Relaxed surfaces of NaSr5Ir2Ni6Zn2Si2 (P-3m1)

Miller indices refer to the conventional cell with roughly a = 4.1 Å, c = 27.6 Å. A slab's termination, or an adsorbate's site, needn't be the most stable one. Unless it was free, the lattice is the bulk crystal's, which may come from another functional.

A (01-13) slab (12 Ir, 6 Na, 36 Ni, 12 Si, 30 Sr and 12 Zn atoms), relaxed in r2SCAN+rVV10 with the first 31 atoms held:
108
Lattice="4.1186 0 0 -2.0593 29.6215 0 0 0 36.1882" pbc="T T F"
Si 2.059 13.379 15.185
Ir 2.059 19.61 15.321
Sr 0 22.093 15.634
Ni 2.059 24.734 15.886
Zn 0 8.068 15.967
Ni 0 14.238 16.127
Sr 2.059 16.743 16.431
Ni 0 19.249 16.735
Zn 0 25.419 16.895
Ni 2.059 8.753 16.977
Sr 0 11.394 17.228
Ir 2.059 13.877 17.542
Si 2.059 20.108 17.678
Ni 2.059 26.129 17.895
Sr 2.059 6.209 17.962
Na 0 2.577 18.094
Sr 0 28.566 18.226
Ni 0 8.646 18.293
Si 0 14.667 18.51
Ir 0 20.898 18.647
Sr 2.059 23.381 18.96
Ni 0 26.022 19.212
Zn 2.059 9.356 19.293
Ni 2.059 15.526 19.453
Sr 0 18.032 19.757
Ni 2.059 20.538 20.061
Zn 2.059 26.707 20.221
Ni 0 10.042 20.302
Sr 2.059 12.682 20.554
Ir 0 15.166 20.867
Si 0 21.396 21.004
Si 0 16.299 8.044
Ni 0 22.311 8.06
Sr 2.059 24.626 8.072
Ir 2.059 17.039 8.776
Sr 0 19.473 8.817
Na 0 28.697 8.755
Ni 2.059 22.159 9.154
Zn 0 5.743 9.253
Sr 2.059 14.086 9.547
Ni 0 11.578 9.777
Ni 2.059 6.22 10.327
Ni 0 16.644 10.287
Zn 0 22.851 10.268
Sr 0 8.781 10.486
Ir 2.059 11.353 10.861
Sr 2.059 3.601 11.016
Si 2.059 17.553 11.087
Ni 2.059 23.59 11.212
Sr 0 26.009 11.513
Ni 0 6.005 11.612
Na 0 0.13 11.836
Si 0 12.233 11.937
Ir 0 18.414 12.025
Sr 2.059 20.847 12.27
Zn 2.059 6.743 12.642
Ni 0 23.49 12.554
Ni 2.059 12.946 12.803
Sr 0 15.453 13.112
Ni 2.059 17.968 13.419
Zn 2.059 24.173 13.544
Ni 0 7.462 13.633
Sr 2.059 10.083 13.865
Ir 0 12.564 14.268
Si 0 18.827 14.371
Sr 0 4.874 14.542
Ni 0 24.851 14.565
Na 2.059 1.343 14.883
Sr 2.059 27.275 14.908
Ni 2.059 7.346 14.964
Ni 0 27.435 21.217
Na 2.059 3.815 21.311
Sr 0 7.507 21.305
Sr 0 0.276 21.617
Ni 2.059 9.93 21.622
Si 2.059 15.95 21.816
Ir 2.059 22.217 21.915
Sr 0 24.699 22.317
Zn 0 10.603 22.648
Ni 2.059 27.317 22.55
Ni 0 16.811 22.767
Sr 2.059 19.333 23.072
Ni 0 21.839 23.381
Zn 0 28.035 23.536
Ni 2.059 11.277 23.639
Sr 0 13.934 23.923
Ir 2.059 16.374 24.16
Si 2.059 22.556 24.245
Na 0 5.041 24.331
Ni 2.059 28.776 24.56
Sr 2.059 8.776 24.717
Ni 0 11.175 24.989
Sr 2.059 1.519 25.095
Si 0 17.24 25.096
Ir 0 23.441 25.317
Sr 2.059 26.006 25.693
Zn 2.059 11.937 25.922
Ni 2.059 18.158 25.888
Ni 0 28.551 25.854
Ni 2.059 23.219 26.403
Sr 0 20.725 26.638
Zn 2.059 29.043 26.918
Ni 0 12.692 27.005
Sr 2.059 15.365 27.371
Ir 0 17.787 27.402
Ni 2.059 12.559 28.108
Si 2.059 18.529 28.132
Sr 0 10.326 28.192
